Relaxed structures from a DFT study of CCHCH2CCCH2CH2CHO adsorbed on Ir(211)

They can include metastable forms and reference structures, such as a clean host or a free molecule. Learned potentials proposed many of the starting structures, and made any amorphous part.

A slab (C8H8Ir72O), relaxed in rev-vdW-DF2 with the first 36 atoms held:
89
Lattice="10.5678 0 0 -2.1136 10.3543 0 0 0 25" pbc="T T F"
Ir 9.511 0.863 6
Ir 7.397 2.589 6
Ir 5.284 4.314 6
Ir 3.17 6.04 6
Ir 1.057 7.766 6
Ir -1.057 9.492 6
Ir 3.523 0 6.788
Ir 1.409 1.726 6.788
Ir -0.705 3.451 6.788
Ir 7.75 5.177 6.788
Ir 5.636 6.903 6.788
Ir 3.523 8.629 6.788
Ir 5.988 0.863 7.575
Ir 3.875 2.589 7.575
Ir 1.761 4.314 7.575
Ir -0.352 6.04 7.575
Ir 8.102 7.766 7.575
Ir 5.988 9.492 7.575
Ir 0 0 8.363
Ir 8.454 1.726 8.363
Ir 6.341 3.451 8.363
Ir 4.227 5.177 8.363
Ir 2.114 6.903 8.363
Ir 0 8.629 8.363
Ir 2.466 0.863 9.151
Ir 0.352 2.589 9.151
Ir 8.806 4.314 9.151
Ir 6.693 6.04 9.151
Ir 4.579 7.766 9.151
Ir 2.466 9.492 9.151
Ir 7.045 0 9.938
Ir 4.932 1.726 9.938
Ir 2.818 3.451 9.938
Ir 0.705 5.177 9.938
Ir -1.409 6.903 9.938
Ir 7.045 8.629 9.938
Ir 9.498 0.852 10.71
Ir 7.379 2.574 10.723
Ir 5.276 4.294 10.725
Ir 3.155 6.02 10.715
Ir 1.041 7.751 10.707
Ir -1.07 9.483 10.71
Ir 1.401 1.708 11.491
Ir 9.845 3.437 11.46
Ir 7.751 5.169 11.451
Ir 5.615 6.875 11.465
Ir 3.481 8.579 11.465
Ir 1.386 10.317 11.483
Ir 5.986 0.877 12.249
Ir -0.333 6.043 12.239
Ir 5.986 9.5 12.242
Ir 3.869 2.613 12.299
Ir 1.764 4.325 12.264
Ir 8.108 7.769 12.252
Ir 8.458 1.741 13.144
Ir 6.347 3.475 13.145
Ir 4.212 5.178 13.12
Ir 8.442 10.349 13.107
Ir 0.003 8.633 13.188
Ir 2.114 6.934 13.298
Ir 0.309 2.557 13.768
Ir 8.795 4.298 13.79
Ir 6.667 6.027 13.787
Ir 4.593 7.769 13.783
Ir 2.389 0.874 13.875
Ir 2.55 9.509 13.864
Ir 4.938 1.686 14.528
Ir 9.097 6.839 14.486
Ir 6.99 8.567 14.493
Ir 4.998 10.31 14.513
Ir 2.749 3.449 14.575
Ir 0.648 5.126 14.604
C 1.28 7.062 15.236
C 0.139 7.986 15.185
C 3.838 0.216 15.349
C 2.612 0.047 16.014
H 3.161 6.617 16.197
C -0.134 9.038 16.254
H -1.224 9.193 16.327
O 2.505 3.905 16.46
C 2.152 6.958 16.477
C 1.315 4.627 16.576
H 2.294 0.828 16.717
H 0.507 3.967 16.949
H 2.264 7.934 16.98
H 0.197 8.673 17.247
C 1.505 5.901 17.384
H 0.515 6.243 17.73
H 2.132 5.699 18.27

A slab (C8H8Ir72O), relaxed in rev-vdW-DF2 with the first 36 atoms held:
89
Lattice="10.5678 0 0 -2.1136 10.3543 0 0 0 25" pbc="T T F"
Ir 9.511 0.863 6
Ir 7.397 2.589 6
Ir 5.284 4.314 6
Ir 3.17 6.04 6
Ir 1.057 7.766 6
Ir -1.057 9.492 6
Ir 3.523 0 6.788
Ir 1.409 1.726 6.788
Ir -0.705 3.451 6.788
Ir 7.75 5.177 6.788
Ir 5.636 6.903 6.788
Ir 3.523 8.629 6.788
Ir 5.988 0.863 7.575
Ir 3.875 2.589 7.575
Ir 1.761 4.314 7.575
Ir -0.352 6.04 7.575
Ir 8.102 7.766 7.575
Ir 5.988 9.492 7.575
Ir 0 0 8.363
Ir 8.454 1.726 8.363
Ir 6.341 3.451 8.363
Ir 4.227 5.177 8.363
Ir 2.114 6.903 8.363
Ir 0 8.629 8.363
Ir 2.466 0.863 9.151
Ir 0.352 2.589 9.151
Ir 8.806 4.314 9.151
Ir 6.693 6.04 9.151
Ir 4.579 7.766 9.151
Ir 2.466 9.492 9.151
Ir 7.045 0 9.938
Ir 4.932 1.726 9.938
Ir 2.818 3.451 9.938
Ir 0.705 5.177 9.938
Ir -1.409 6.903 9.938
Ir 7.045 8.629 9.938
Ir 9.503 0.842 10.718
Ir 7.387 2.575 10.707
Ir 5.265 4.296 10.724
Ir 3.163 6.018 10.725
Ir 1.045 7.748 10.714
Ir -1.072 9.478 10.715
Ir 5.635 6.897 11.446
Ir 1.38 1.685 11.499
Ir 9.852 3.424 11.482
Ir 7.733 5.166 11.455
Ir 3.506 8.601 11.462
Ir 1.387 10.331 11.451
Ir 5.992 0.87 12.246
Ir 3.872 2.596 12.247
Ir 8.105 7.769 12.25
Ir 1.755 4.342 12.301
Ir -0.364 6.061 12.271
Ir 5.996 9.494 12.266
Ir 8.45 1.714 13.102
Ir 4.237 5.194 13.147
Ir 2.104 6.893 13.121
Ir 0.027 8.645 13.084
Ir 6.348 3.458 13.152
Ir -2.099 10.339 13.284
Ir 8.77 4.293 13.749
Ir 6.675 6.01 13.768
Ir 4.551 7.751 13.781
Ir 2.458 9.493 13.781
Ir 2.521 0.824 13.9
Ir 0.282 2.628 13.858
Ir 4.982 1.673 14.51
Ir 2.841 3.396 14.521
Ir 4.861 10.286 14.498
Ir 0.644 5.213 14.571
Ir 9.125 6.926 14.603
Ir 6.916 8.537 14.561
C 1.715 1.961 15.346
C 8.437 9.857 15.306
C -1.683 8.585 15.774
C 0.456 1.928 15.985
H 9.18 0.897 16.181
C 10.258 0.656 16.255
H 8.733 5.079 16.448
O 0.171 5.497 16.466
C -1.145 5.949 16.488
H 0.214 2.758 16.662
C -1.25 8.347 17.207
H -0.166 8.576 17.219
H 10.437 0.366 17.305
C 9.081 6.9 17.62
H 8.011 6.763 17.848
H -1.724 9.036 17.923
H -0.911 6.636 18.523

A slab (C8H8Ir72O), relaxed in rev-vdW-DF2 with the first 36 atoms held:
89
Lattice="10.5678 0 0 -2.1136 10.3543 0 0 0 25" pbc="T T F"
Ir 9.511 0.863 6
Ir 7.397 2.589 6
Ir 5.284 4.314 6
Ir 3.17 6.04 6
Ir 1.057 7.766 6
Ir -1.057 9.492 6
Ir 3.523 0 6.788
Ir 1.409 1.726 6.788
Ir -0.705 3.451 6.788
Ir 7.75 5.177 6.788
Ir 5.636 6.903 6.788
Ir 3.523 8.629 6.788
Ir 5.988 0.863 7.575
Ir 3.875 2.589 7.575
Ir 1.761 4.314 7.575
Ir -0.352 6.04 7.575
Ir 8.102 7.766 7.575
Ir 5.988 9.492 7.575
Ir 0 0 8.363
Ir 8.454 1.726 8.363
Ir 6.341 3.451 8.363
Ir 4.227 5.177 8.363
Ir 2.114 6.903 8.363
Ir 0 8.629 8.363
Ir 2.466 0.863 9.151
Ir 0.352 2.589 9.151
Ir 8.806 4.314 9.151
Ir 6.693 6.04 9.151
Ir 4.579 7.766 9.151
Ir 2.466 9.492 9.151
Ir 7.045 0 9.938
Ir 4.932 1.726 9.938
Ir 2.818 3.451 9.938
Ir 0.705 5.177 9.938
Ir -1.409 6.903 9.938
Ir 7.045 8.629 9.938
Ir 9.493 0.856 10.709
Ir 7.385 2.585 10.717
Ir 5.278 4.293 10.72
Ir 3.157 6.025 10.706
Ir 1.044 7.757 10.712
Ir -1.081 9.485 10.703
Ir 7.747 5.169 11.448
Ir 1.395 1.702 11.484
Ir 9.846 3.438 11.455
Ir 5.615 6.876 11.466
Ir 3.493 8.604 11.476
Ir 1.386 10.324 11.486
Ir 5.983 0.862 12.243
Ir -0.331 6.039 12.249
Ir 5.988 9.505 12.246
Ir 3.874 2.608 12.295
Ir 1.786 4.338 12.254
Ir 8.111 7.759 12.253
Ir 10.548 0.023 13.113
Ir 8.442 1.74 13.144
Ir 4.227 5.18 13.107
Ir -0.044 8.658 13.13
Ir 6.331 3.469 13.152
Ir 2.11 6.891 13.257
Ir 0.31 2.576 13.765
Ir 8.767 4.309 13.788
Ir 6.691 6.03 13.791
Ir 4.618 7.754 13.788
Ir 2.392 0.897 13.866
Ir 2.477 9.392 14.02
Ir 4.957 1.647 14.517
Ir 9.164 6.863 14.509
Ir 7.004 8.575 14.494
Ir 4.974 10.283 14.509
Ir 2.765 3.47 14.569
Ir 0.608 5.029 14.566
C 1.594 7.73 15.107
C 0.167 8.13 15.154
C 3.8 0.284 15.387
C 2.545 0.157 16.012
H 3.341 6.985 16.139
C -0.216 9.153 16.222
H -1.311 9.288 16.233
O 2.653 4.207 16.386
C 2.321 7.326 16.383
C 1.452 4.904 16.486
H 2.216 0.948 16.697
H 0.682 4.261 16.968
H 2.44 8.223 17.018
C 1.593 6.24 17.191
H 0.068 8.774 17.224
H 0.58 6.578 17.463
H 2.151 6.074 18.131

A slab (C8H8Ir72O), relaxed in rev-vdW-DF2 with the first 36 atoms held:
89
Lattice="10.5678 0 0 -2.1136 10.3543 0 0 0 25" pbc="T T F"
Ir 9.511 0.863 6
Ir 7.397 2.589 6
Ir 5.284 4.314 6
Ir 3.17 6.04 6
Ir 1.057 7.766 6
Ir -1.057 9.492 6
Ir 3.523 0 6.788
Ir 1.409 1.726 6.788
Ir -0.705 3.451 6.788
Ir 7.75 5.177 6.788
Ir 5.636 6.903 6.788
Ir 3.523 8.629 6.788
Ir 5.988 0.863 7.575
Ir 3.875 2.589 7.575
Ir 1.761 4.314 7.575
Ir -0.352 6.04 7.575
Ir 8.102 7.766 7.575
Ir 5.988 9.492 7.575
Ir 0 0 8.363
Ir 8.454 1.726 8.363
Ir 6.341 3.451 8.363
Ir 4.227 5.177 8.363
Ir 2.114 6.903 8.363
Ir 0 8.629 8.363
Ir 2.466 0.863 9.151
Ir 0.352 2.589 9.151
Ir 8.806 4.314 9.151
Ir 6.693 6.04 9.151
Ir 4.579 7.766 9.151
Ir 2.466 9.492 9.151
Ir 7.045 0 9.938
Ir 4.932 1.726 9.938
Ir 2.818 3.451 9.938
Ir 0.705 5.177 9.938
Ir -1.409 6.903 9.938
Ir 7.045 8.629 9.938
Ir 9.499 0.846 10.713
Ir 7.382 2.569 10.722
Ir 5.265 4.294 10.718
Ir 3.15 6.021 10.71
Ir 1.037 7.748 10.716
Ir -1.074 9.475 10.714
Ir 1.396 1.716 11.459
Ir 9.844 3.431 11.467
Ir 7.728 5.154 11.465
Ir 5.609 6.881 11.456
Ir 3.505 8.621 11.459
Ir 1.389 10.339 11.463
Ir 5.976 0.878 12.269
Ir 3.884 2.588 12.266
Ir 1.74 4.355 12.307
Ir -0.338 6.036 12.29
Ir 8.109 7.775 12.271
Ir 5.998 9.517 12.255
Ir 0.008 0.015 13.134
Ir 8.463 1.732 13.13
Ir 6.327 3.448 13.135
Ir 4.223 5.179 13.114
Ir 2.131 6.925 13.109
Ir 0.002 8.634 13.154
Ir 2.452 0.831 13.774
Ir 0.348 2.585 13.781
Ir 8.768 4.31 13.778
Ir 6.666 6.035 13.778
Ir 4.567 7.763 13.774
Ir 2.436 9.474 13.77
Ir 2.767 3.373 14.529
Ir 9.046 6.873 14.499
Ir 6.966 8.569 14.505
Ir 4.881 10.278 14.549
Ir 0.689 5.186 14.565
Ir 4.933 1.763 14.719
C 6.413 1.077 15.988
H 1.208 7.216 16.223
C 3.344 3.446 16.394
C 1.311 6.126 16.371
C 4.475 2.66 16.453
O 0.171 5.441 16.548
H 3.435 6.139 16.608
C 2.553 5.747 17.142
C 6.489 1.543 17.249
C 2.723 4.259 17.485
C 5.396 2.479 17.631
H 1.727 3.842 17.721
H 7.29 1.268 17.94
H 5.801 3.468 17.934
H 2.487 6.314 18.091
H 3.336 4.172 18.399
H 4.829 2.114 18.512
